Relaxed structures from a DFT study of B on Si's site at the intrinsic stacking fault on (111) in SiC (F-43m)

They can include metastable forms, forms that only their symmetry keeps from distorting, and reference structures, such as a clean host or a free molecule. Many lattices were held, and may come from another functional. Learned potentials proposed many of the starting structures, and made any amorphous part.

A periodic cell with the fault and a point defect at one site (1 B, 132 C and 131 Si atoms, charge -1), relaxed in r2SCAN:
264
Lattice="9.2362 -5.3325 0 0 10.6651 0 0 0 27.6685" pbc="T T T"
Si 4.618 -2.666 -0.002
Si 7.697 -2.667 -0.002
Si 0 0 -0.001
Si 3.079 0 -0.001
Si 6.158 -0.001 -0.001
Si 1.54 2.666 -0.001
Si 4.618 2.666 -0.001
Si 7.697 2.666 -0.002
Si 0 5.332 -0.002
Si 3.079 5.333 -0.001
Si 6.158 5.332 -0.002
Si 1.54 7.999 -0.002
C 4.618 -2.666 1.882
C 7.697 -2.667 1.882
C 0 -0.001 1.884
C 3.079 0 1.883
C 6.158 -0.001 1.884
C 1.54 2.666 1.883
C 4.618 2.666 1.883
C 7.697 2.666 1.882
C 0.001 5.332 1.882
C 3.079 5.333 1.884
C 6.157 5.332 1.883
C 1.54 7.999 1.882
Si 6.158 -3.555 2.516
Si 1.54 -0.889 2.517
Si 4.618 -0.889 2.517
Si 7.699 -0.89 2.518
Si 0.001 1.777 2.518
Si 3.079 1.777 2.517
Si 6.158 1.777 2.518
Si 1.54 4.443 2.517
Si 4.618 4.443 2.517
Si 7.696 4.443 2.518
Si 0 7.11 2.516
Si 3.079 7.111 2.518
C 6.158 -3.555 4.396
C 1.539 -0.888 4.398
C 4.619 -0.888 4.398
C 7.7 -0.891 4.4
C 0.001 1.776 4.398
C 3.079 1.777 4.397
C 6.157 1.776 4.398
C 1.541 4.444 4.398
C 4.617 4.443 4.398
C 7.694 4.441 4.4
C 0 7.11 4.396
C 3.079 7.114 4.4
Si 3.079 -1.771 5.04
Si 6.159 -1.778 5.032
Si 1.541 0.889 5.037
Si 4.617 0.889 5.037
Si 7.698 0.888 5.032
Si 0.006 3.551 5.04
Si 3.079 3.553 5.037
Si 6.152 3.551 5.04
Si 1.54 6.222 5.032
Si 4.618 6.222 5.032
Si 7.697 6.22 5.032
Si -0.001 8.887 5.032
C 3.079 -1.765 6.922
C 6.16 -1.778 6.911
C 1.54 0.889 6.911
C 4.617 0.889 6.911
C 7.699 0.887 6.911
C 0.011 3.548 6.922
C 6.146 3.548 6.922
C 3.079 3.554 6.911
C 9.234 3.554 6.911
C 1.54 6.223 6.911
C 4.617 6.224 6.911
C 7.695 6.219 6.911
Si 4.616 -2.661 7.544
Si 7.702 -2.667 7.544
Si 0.003 0.001 7.543
Si 6.155 0.002 7.543
Si 7.691 2.665 7.544
Si 0.004 5.328 7.544
Si 3.079 5.329 7.543
Si 6.154 5.328 7.544
Si 1.541 8.004 7.544
Si 3.079 0.024 7.582
Si 1.561 2.654 7.582
Si 4.597 2.654 7.582
C 4.615 -2.652 9.424
C 7.711 -2.671 9.424
C 6.159 -0.001 9.422
C 7.682 2.661 9.424
C 0.011 5.322 9.424
C 3.079 5.334 9.422
C 6.146 5.322 9.424
C 9.235 5.332 9.422
C 1.542 8.013 9.424
C 3.079 0.11 9.46
C 1.634 2.611 9.46
C 4.523 2.611 9.46
Si 6.157 -3.555 10.044
Si 7.698 -0.89 10.042
Si 1.566 -0.85 10.041
Si 4.592 -0.85 10.042
Si 0.047 1.781 10.042
B 3.079 1.777 10.045
Si 6.11 1.781 10.041
Si 1.56 4.401 10.041
Si 4.598 4.401 10.041
Si 7.696 4.443 10.042
Si 0 7.11 10.044
Si 3.079 7.111 10.042
C 3.079 1.777 11.816
C 6.158 -3.555 11.931
C 1.539 -0.888 11.93
C 4.618 -0.888 11.93
C 7.697 -0.889 11.93
C 0.001 1.777 11.93
C 6.157 1.777 11.93
C 1.54 4.443 11.93
C 4.617 4.443 11.93
C 7.697 4.443 11.93
C 0 7.11 11.931
C 3.079 7.11 11.93
Si 1.568 0.905 12.519
Si 4.59 0.905 12.519
Si 3.079 3.522 12.519
Si 7.702 -4.443 12.552
Si 3.079 -1.774 12.551
Si 6.154 -1.774 12.552
Si 7.692 0.89 12.552
Si 0.003 3.553 12.551
Si 6.154 3.553 12.551
Si 1.541 6.216 12.552
Si 4.617 6.216 12.552
Si 0.003 8.891 12.552
C 7.698 -4.444 14.45
C 1.545 0.892 14.435
C 4.612 0.892 14.435
C 3.079 3.548 14.435
C -0.001 3.555 14.449
C 6.158 3.555 14.449
C 3.079 8.886 14.449
C 6.157 -1.777 14.45
C 7.696 0.889 14.45
C 1.54 6.22 14.45
C 4.618 6.22 14.45
C 0.001 8.888 14.45
Si 6.158 -3.555 15.074
Si 1.541 -0.884 15.067
Si 4.617 -0.884 15.067
Si 7.697 -0.889 15.074
Si 0.005 1.776 15.067
Si 3.079 1.777 15.068
Si 6.152 1.776 15.067
Si 1.543 4.439 15.067
Si 4.614 4.439 15.067
Si 7.697 4.443 15.074
Si 0 7.11 15.074
Si 3.079 7.11 15.074
C 6.158 -3.555 16.972
C 1.539 -0.888 16.968
C 4.618 -0.887 16.968
C 7.697 -0.889 16.972
C 0.001 1.777 16.968
C 3.079 1.777 16.97
C 6.156 1.777 16.968
C 1.541 4.443 16.968
C 4.617 4.443 16.968
C 7.697 4.443 16.972
C 0 7.11 16.972
C 3.079 7.11 16.972
Si 7.698 -4.444 17.592
Si 3.079 -1.776 17.591
Si 6.157 -1.777 17.592
Si 1.54 0.889 17.592
Si 4.617 0.889 17.592
Si 7.696 0.889 17.592
Si 0.001 3.554 17.591
Si 3.079 3.554 17.592
Si 6.156 3.554 17.591
Si 1.54 6.22 17.592
Si 4.618 6.22 17.592
Si 0.001 8.888 17.592
C 7.698 -4.444 19.484
C 3.079 -1.777 19.484
C 6.157 -1.777 19.485
C 1.54 0.888 19.484
C 4.618 0.889 19.484
C 7.697 0.889 19.485
C 0 3.555 19.484
C 3.079 3.555 19.484
C 6.157 3.554 19.484
C 1.54 6.221 19.485
C 4.618 6.221 19.484
C 0.001 8.888 19.484
Si 4.618 -2.667 20.11
Si 7.697 -2.666 20.11
Si 0.001 0 20.111
Si 3.079 0 20.111
Si 6.157 0 20.111
Si 1.54 2.666 20.111
Si 4.618 2.666 20.111
Si 7.697 2.666 20.11
Si 0 5.332 20.11
Si 3.079 5.332 20.111
Si 6.158 5.332 20.11
Si 1.54 7.998 20.11
C 4.618 -2.667 22.002
C 7.697 -2.666 22.002
C 0 0 22.002
C 3.079 0 22.002
C 6.158 0 22.002
C 1.54 2.666 22.002
C 4.618 2.666 22.002
C 7.697 2.666 22.002
C 0 5.332 22.002
C 3.079 5.332 22.002
C 6.158 5.332 22.002
C 1.54 7.999 22.002
Si 6.158 -3.555 22.629
Si 1.54 -0.889 22.63
Si 4.618 -0.889 22.629
Si 7.697 -0.889 22.63
Si 0 1.777 22.63
Si 3.079 1.777 22.63
Si 6.158 1.777 22.63
Si 1.539 4.444 22.63
Si 4.618 4.444 22.63
Si 7.697 4.444 22.63
Si 0 7.11 22.629
Si 3.079 7.11 22.63
C 6.158 -3.555 24.518
C 1.54 -0.889 24.518
C 4.618 -0.889 24.518
C 7.697 -0.889 24.518
C 0 1.777 24.518
C 3.079 1.777 24.518
C 6.158 1.777 24.518
C 1.54 4.443 24.518
C 4.618 4.444 24.518
C 7.697 4.443 24.518
C 0 7.11 24.518
C 3.079 7.11 24.518
Si 7.697 -4.444 25.148
Si 3.079 -1.778 25.148
Si 6.158 -1.778 25.148
Si 1.54 0.888 25.148
Si 4.618 0.888 25.148
Si 7.697 0.888 25.148
Si 0 3.555 25.148
Si 3.079 3.555 25.148
Si 6.158 3.555 25.148
Si 1.54 6.221 25.148
Si 4.618 6.221 25.148
Si 0 8.887 25.148
C 7.697 -4.444 27.035
C 3.079 -1.778 27.035
C 6.158 -1.778 27.035
C 1.54 0.888 27.035
C 4.619 0.888 27.035
C 7.697 0.888 27.035
C 0 3.555 27.035
C 3.079 3.555 27.035
C 6.158 3.555 27.035
C 1.54 6.221 27.035
C 4.618 6.221 27.035
C 0 8.887 27.035

A periodic cell with the fault and a point defect at one site (1 B, 132 C and 131 Si atoms, charge -1), relaxed in r2SCAN:
264
Lattice="9.2362 -5.3325 0 0 10.6651 0 0 0 27.6685" pbc="T T T"
Si 4.616 -2.661 0.003
Si 7.703 -2.667 0.003
Si 0.003 0.001 0.002
Si 3.079 0.024 0.041
Si 6.155 0.002 0.002
Si 1.561 2.654 0.041
Si 4.597 2.654 0.041
Si 7.691 2.665 0.003
Si 0.004 5.328 0.003
Si 3.079 5.329 0.002
Si 6.154 5.328 0.003
Si 1.542 8.004 0.003
C 4.615 -2.652 1.883
C 7.711 -2.671 1.883
C 6.159 -0.001 1.882
C 3.079 0.109 1.918
C 1.634 2.611 1.918
C 4.524 2.611 1.918
C 7.683 2.661 1.883
C 0.011 5.322 1.883
C 3.079 5.333 1.882
C 6.146 5.322 1.883
C 9.235 5.332 1.882
C 1.543 8.013 1.883
Si 6.158 -3.555 2.503
Si 7.698 -0.89 2.502
Si 1.567 -0.85 2.501
Si 4.591 -0.85 2.501
Si 0.048 1.781 2.501
B 3.079 1.777 2.504
Si 6.11 1.781 2.501
Si 1.56 4.4 2.501
Si 4.598 4.4 2.501
Si 7.696 4.443 2.502
Si 0 7.11 2.503
Si 3.079 7.111 2.502
C 3.079 1.777 4.273
C 6.158 -3.555 4.39
C 1.54 -0.888 4.39
C 4.618 -0.888 4.39
C 7.697 -0.889 4.39
C 0.001 1.777 4.39
C 6.156 1.777 4.39
C 1.541 4.443 4.39
C 4.617 4.443 4.39
C 7.697 4.444 4.391
C 0 7.11 4.391
C 3.079 7.11 4.391
Si 7.702 -4.442 5.007
Si 3.079 -1.774 5.007
Si 6.154 -1.775 5.007
Si 1.568 0.905 4.973
Si 4.59 0.905 4.974
Si 7.692 0.89 5.007
Si 3.079 3.522 4.973
Si 0.004 3.553 5.007
Si 6.154 3.553 5.007
Si 1.54 6.216 5.007
Si 4.618 6.216 5.007
Si 0.004 8.891 5.007
C 7.698 -4.443 6.901
C 3.079 -1.778 6.902
C 6.157 -1.777 6.901
C 1.546 0.893 6.885
C 4.612 0.893 6.885
C 7.696 0.889 6.901
C 3.079 3.547 6.885
C 0 3.555 6.901
C 6.158 3.555 6.902
C 1.539 6.22 6.901
C 4.619 6.22 6.9
C 0.001 8.888 6.901
Si 7.697 -2.665 7.521
Si 0.007 0.004 7.513
Si 3.079 0.004 7.514
Si 6.151 0.004 7.512
Si 1.543 2.664 7.514
Si 4.615 2.664 7.514
Si 7.697 2.667 7.521
Si -0.001 5.332 7.521
Si 3.079 5.325 7.512
Si 6.159 5.332 7.521
Si 1.54 7.998 7.521
Si 4.617 7.998 7.521
C 4.618 -2.667 9.415
C 7.696 -2.666 9.415
C 0.002 0.001 9.41
C 3.079 0.001 9.411
C 6.155 0.001 9.41
C 1.54 2.666 9.411
C 4.618 2.666 9.411
C 7.697 2.667 9.415
C -0.001 5.333 9.415
C 3.079 5.33 9.41
C 6.158 5.333 9.415
C 1.539 7.998 9.415
Si 6.157 -3.555 10.037
Si 1.54 -0.888 10.035
Si 4.617 -0.888 10.035
Si 7.695 -0.888 10.035
Si 0.001 1.778 10.035
Si 3.079 1.778 10.035
Si 6.156 1.778 10.035
Si 1.54 4.443 10.035
Si 4.618 4.443 10.035
Si 7.699 4.445 10.035
Si 0 7.11 10.037
Si 3.079 7.108 10.035
C 6.157 -3.555 11.928
C 1.54 -0.888 11.927
C 4.618 -0.888 11.927
C 7.696 -0.888 11.927
C 0 1.778 11.927
C 3.079 1.778 11.927
C 6.157 1.778 11.927
C 1.539 4.444 11.927
C 4.618 4.444 11.927
C 7.698 4.444 11.927
C 0 7.11 11.928
C 3.079 7.109 11.927
Si 7.697 -4.443 12.558
Si 3.079 -1.778 12.557
Si 6.157 -1.777 12.558
Si 1.539 0.889 12.557
Si 4.618 0.889 12.557
Si 7.696 0.889 12.558
Si 0 3.555 12.557
Si 3.079 3.555 12.557
Si 6.158 3.555 12.557
Si 1.539 6.221 12.557
Si 4.618 6.221 12.558
Si 0 8.888 12.558
C 7.697 -4.444 14.452
C 3.079 -1.778 14.452
C 6.157 -1.778 14.452
C 1.54 0.889 14.452
C 4.618 0.889 14.452
C 7.697 0.889 14.452
C 0 3.555 14.452
C 3.079 3.555 14.452
C 6.158 3.555 14.452
C 1.539 6.221 14.452
C 4.618 6.221 14.452
C 0 8.887 14.452
Si 6.158 -3.555 15.083
Si 1.54 -0.889 15.083
Si 4.618 -0.889 15.083
Si 7.697 -0.889 15.083
Si 0 1.777 15.083
Si 3.079 1.777 15.084
Si 6.158 1.777 15.083
Si 1.539 4.443 15.083
Si 4.618 4.443 15.083
Si 7.697 4.444 15.083
Si 0 7.11 15.083
Si 3.079 7.11 15.083
C 6.158 -3.556 16.976
C 1.54 -0.889 16.976
C 4.618 -0.889 16.976
C 7.697 -0.889 16.976
C 0 1.777 16.976
C 3.079 1.777 16.977
C 6.158 1.777 16.976
C 1.54 4.443 16.976
C 4.618 4.443 16.976
C 7.697 4.443 16.976
C 0 7.11 16.976
C 3.079 7.11 16.976
Si 7.697 -4.444 17.606
Si 3.079 -1.778 17.606
Si 6.158 -1.778 17.606
Si 1.539 0.888 17.606
Si 4.618 0.888 17.606
Si 7.697 0.888 17.606
Si 0 3.555 17.606
Si 3.079 3.555 17.606
Si 6.158 3.554 17.606
Si 1.54 6.221 17.606
Si 4.618 6.221 17.606
Si 0 8.887 17.606
C 7.697 -4.445 19.491
C 3.079 -1.778 19.491
C 6.158 -1.778 19.491
C 1.539 0.888 19.492
C 4.619 0.888 19.491
C 7.697 0.888 19.491
C 0.001 3.554 19.491
C 3.079 3.555 19.492
C 6.158 3.554 19.491
C 1.54 6.221 19.491
C 4.618 6.221 19.491
C 0 8.887 19.491
Si 4.618 -2.667 20.124
Si 7.697 -2.667 20.124
Si 0 -0.001 20.125
Si 3.079 -0.001 20.124
Si 6.158 -0.001 20.125
Si 1.54 2.666 20.124
Si 4.618 2.666 20.125
Si 7.697 2.665 20.124
Si 0 5.332 20.124
Si 3.079 5.332 20.125
Si 6.158 5.332 20.124
Si 1.54 7.998 20.124
C 4.618 -2.666 22.008
C 7.698 -2.667 22.008
C 3.079 0 22.008
C 6.159 -0.001 22.009
C 1.54 2.666 22.008
C 4.618 2.666 22.008
C 7.697 2.665 22.008
C 0.001 5.332 22.008
C 3.079 5.333 22.009
C 6.157 5.332 22.008
C 1.54 7.999 22.008
C -0.001 10.664 22.009
Si 6.158 -3.555 22.641
Si 1.54 -0.889 22.643
Si 4.618 -0.889 22.643
Si 7.699 -0.89 22.644
Si 0.001 1.777 22.644
Si 3.079 1.777 22.644
Si 6.158 1.777 22.643
Si 1.54 4.443 22.643
Si 4.618 4.443 22.644
Si 7.695 4.442 22.644
Si 0 7.11 22.642
Si 3.079 7.111 22.644
C 6.158 -3.556 24.523
C 1.539 -0.888 24.525
C 4.619 -0.888 24.525
C 7.701 -0.892 24.527
C 0.001 1.776 24.525
C 3.079 1.777 24.524
C 6.157 1.776 24.525
C 1.541 4.443 24.525
C 4.617 4.443 24.525
C 7.693 4.441 24.527
C 0 7.11 24.523
C 3.079 7.114 24.527
Si 3.079 -1.771 25.167
Si 6.159 -1.778 25.158
Si 1.541 0.889 25.164
Si 4.617 0.889 25.164
Si 7.698 0.887 25.158
Si 0.006 3.551 25.167
Si 3.079 3.553 25.164
Si 6.152 3.551 25.167
Si 1.54 6.222 25.159
Si 4.618 6.222 25.159
Si 7.697 6.22 25.159
Si -0.001 8.887 25.158
C 3.079 -1.765 27.049
C 6.16 -1.778 27.038
C 1.54 0.889 27.038
C 4.618 0.889 27.038
C 7.699 0.886 27.038
C 0.012 3.548 27.05
C 6.146 3.548 27.049
C 3.079 3.554 27.038
C 9.234 3.554 27.038
C 1.541 6.223 27.038
C 4.618 6.224 27.038
C 7.695 6.219 27.038

A periodic cell with the fault and a point defect at one site (1 B, 132 C and 131 Si atoms, charge -1), relaxed in r2SCAN:
264
Lattice="9.2362 -5.3325 0 0 10.6651 0 0 0 27.6685" pbc="T T T"
C 0 0 1.76
C 4.619 -2.667 1.877
C 7.698 -2.668 1.876
C 3.078 -0.001 1.876
C 6.158 0 1.877
C 1.539 2.665 1.876
C 4.618 2.666 1.877
C 7.697 2.667 1.876
C 0 5.332 1.877
C 3.079 5.332 1.877
C 6.159 5.332 1.876
C 1.539 8 1.876
Si 6.161 -3.558 2.494
Si 1.511 -0.873 2.46
Si 4.613 -0.888 2.493
Si 7.698 -0.894 2.493
Si 0 1.744 2.46
Si 3.076 1.775 2.494
Si 6.162 1.78 2.493
Si 1.539 4.438 2.493
Si 4.623 4.445 2.493
Si 7.725 4.46 2.46
Si 0 7.113 2.494
Si 3.075 7.113 2.493
C 6.157 -3.555 4.388
C 1.533 -0.885 4.372
C 4.617 -0.888 4.387
C 7.697 -0.89 4.387
C 0 1.77 4.372
C 3.079 1.777 4.388
C 6.159 1.778 4.387
C 1.54 4.442 4.387
C 4.619 4.444 4.387
C 7.703 4.447 4.372
C 0 7.11 4.388
C 3.078 7.11 4.387
Si 7.7 -4.446 5.001
Si 3.072 -1.774 5
Si 6.157 -1.778 5.008
Si 1.536 0.886 5.001
Si 4.618 0.889 5.008
Si 7.698 0.888 5.008
Si 0 3.547 5
Si 3.08 3.554 5.008
Si 6.164 3.559 5
Si 1.539 6.22 5.007
Si 4.618 6.222 5.008
Si 0 8.891 5.001
C 7.698 -4.444 6.899
C 3.077 -1.776 6.897
C 6.157 -1.777 6.902
C 1.539 0.889 6.899
C 4.619 0.889 6.902
C 7.697 0.888 6.901
C 0 3.553 6.897
C 3.08 3.555 6.901
C 6.16 3.557 6.897
C 1.54 6.221 6.901
C 4.618 6.222 6.901
C 0 8.888 6.899
Si 4.617 -2.665 7.522
Si 7.697 -2.667 7.522
Si 0 0 7.522
Si 3.078 0.001 7.522
Si 6.158 0 7.524
Si 1.54 2.665 7.522
Si 4.62 2.667 7.522
Si 7.698 2.667 7.522
Si 0 5.331 7.522
Si 3.079 5.333 7.524
Si 6.159 5.333 7.522
Si 1.539 7.999 7.522
C 4.618 -2.665 9.415
C 7.697 -2.666 9.415
C 0 0.001 9.415
C 3.079 0.001 9.415
C 6.158 0 9.416
C 1.54 2.667 9.415
C 4.619 2.667 9.415
C 7.698 2.667 9.415
C 0 5.332 9.415
C 3.079 5.333 9.416
C 6.158 5.333 9.415
C 1.54 7.999 9.415
Si 6.158 -3.554 10.039
Si 1.54 -0.888 10.04
Si 4.618 -0.888 10.04
Si 7.697 -0.889 10.04
Si 0 1.778 10.04
Si 3.079 1.778 10.039
Si 6.158 1.778 10.04
Si 1.54 4.444 10.04
Si 4.619 4.444 10.04
Si 7.697 4.444 10.04
Si 0 7.11 10.039
Si 3.079 7.111 10.04
C 6.158 -3.554 11.929
C 1.54 -0.888 11.93
C 4.618 -0.888 11.93
C 7.697 -0.888 11.93
C 0 1.778 11.93
C 3.079 1.778 11.929
C 6.158 1.778 11.93
C 1.54 4.444 11.93
C 4.619 4.444 11.93
C 7.697 4.444 11.93
C 0 7.11 11.929
C 3.079 7.111 11.93
Si 7.697 -4.443 12.562
Si 3.079 -1.777 12.562
Si 6.158 -1.777 12.562
Si 1.54 0.889 12.562
Si 4.619 0.889 12.562
Si 7.697 0.889 12.562
Si 0 3.555 12.562
Si 3.079 3.556 12.562
Si 6.158 3.556 12.562
Si 1.54 6.222 12.562
Si 4.619 6.222 12.562
Si 0 8.888 12.562
C 7.697 -4.443 14.454
C 3.079 -1.777 14.454
C 6.158 -1.777 14.454
C 1.54 0.889 14.454
C 4.619 0.889 14.454
C 7.697 0.889 14.454
C 0.001 3.555 14.455
C 3.079 3.555 14.454
C 6.158 3.556 14.454
C 1.54 6.222 14.454
C 4.619 6.222 14.454
C 0.001 8.888 14.454
Si 6.158 -3.555 15.088
Si 1.54 -0.888 15.088
Si 4.619 -0.888 15.088
Si 7.697 -0.888 15.088
Si 0.001 1.778 15.088
Si 3.079 1.778 15.088
Si 6.158 1.778 15.088
Si 1.54 4.444 15.088
Si 4.619 4.444 15.088
Si 7.697 4.444 15.088
Si 0.001 7.111 15.088
Si 3.079 7.111 15.088
C 6.158 -3.555 16.978
C 1.54 -0.889 16.979
C 4.619 -0.889 16.978
C 7.698 -0.888 16.978
C 0.001 1.778 16.979
C 3.079 1.778 16.978
C 6.158 1.778 16.978
C 1.54 4.444 16.978
C 4.619 4.444 16.978
C 7.698 4.444 16.979
C 0.001 7.11 16.978
C 3.08 7.11 16.979
Si 7.698 -4.443 17.61
Si 3.08 -1.777 17.611
Si 6.158 -1.777 17.61
Si 1.54 0.889 17.61
Si 4.619 0.889 17.61
Si 7.698 0.889 17.61
Si 0.001 3.556 17.611
Si 3.08 3.555 17.61
Si 6.158 3.555 17.611
Si 1.54 6.222 17.61
Si 4.619 6.222 17.61
Si 0.001 8.888 17.61
C 7.698 -4.444 19.493
C 3.08 -1.778 19.494
C 6.159 -1.778 19.493
C 1.54 0.889 19.493
C 4.619 0.889 19.493
C 7.698 0.89 19.492
C 0.001 3.556 19.494
C 3.079 3.555 19.493
C 6.158 3.555 19.494
C 1.54 6.222 19.493
C 4.619 6.221 19.493
C 0.001 8.888 19.493
Si 4.62 -2.667 20.129
Si 7.698 -2.666 20.129
Si 0.001 0 20.128
Si 3.079 0 20.129
Si 6.159 0 20.127
Si 1.54 2.666 20.129
Si 4.618 2.666 20.129
Si 7.698 2.667 20.128
Si 0.001 5.335 20.129
Si 3.08 5.333 20.127
Si 6.159 5.333 20.129
Si 1.54 7.999 20.129
C 4.623 -2.668 22.012
C 7.699 -2.666 22.01
C 0.001 0 22.009
C 3.079 -0.001 22.01
C 6.158 0 22.008
C 1.539 2.666 22.01
C 4.615 2.664 22.012
C 7.697 2.667 22.01
C 0.001 5.337 22.012
C 3.08 5.333 22.008
C 6.159 5.331 22.01
C 1.541 8 22.01
Si 1.539 -0.888 22.649
Si 4.62 -0.89 22.644
Si 7.698 -0.888 22.644
Si 0.001 1.776 22.649
Si 6.157 1.778 22.644
Si 1.54 4.445 22.644
Si 4.618 4.443 22.644
Si 7.699 4.445 22.649
Si 3.081 7.11 22.644
Si 6.164 -3.558 22.652
Si 3.074 1.774 22.652
Si 0.001 7.117 22.652
C 6.17 -3.562 24.535
C 1.54 -0.888 24.524
C 4.621 -0.891 24.523
C 7.699 -0.886 24.523
C 0.001 1.777 24.524
C 3.068 1.771 24.535
C 6.155 1.777 24.523
C 1.539 4.447 24.523
C 4.617 4.442 24.523
C 7.699 4.444 24.524
C 0.001 7.123 24.535
C 3.082 7.109 24.523
Si 7.719 -4.456 25.196
Si 3.076 -1.776 25.156
Si 6.162 -1.782 25.157
Si 1.519 0.877 25.196
Si 4.613 0.888 25.156
Si 7.7 0.894 25.156
Si 0.001 3.551 25.156
Si 3.076 3.55 25.157
Si 6.161 3.557 25.156
Si 1.538 6.227 25.157
Si 4.625 6.22 25.157
Si 0.001 8.912 25.196
C 3.08 -1.779 27.036
C 6.169 -1.788 27.037
C 4.604 0.884 27.037
C 7.7 0.903 27.037
C 3.068 3.545 27.037
C 0 3.556 27.036
C 6.157 3.554 27.036
C 1.537 6.236 27.037
C 4.633 6.216 27.037
C 7.792 -4.499 27.073
C 1.445 0.834 27.073
C 0 8.997 27.073
Si 4.62 -2.667 27.656
Si 7.717 -2.709 27.655
B 0 0 27.659
Si 3.032 0.004 27.655
Si 6.158 0 27.657
Si 1.52 2.623 27.655
Si 4.618 2.665 27.656
Si 7.724 2.705 27.655
Si 0 5.334 27.656
Si 3.079 5.332 27.657
Si 6.205 5.336 27.656
Si 1.513 8.038 27.655
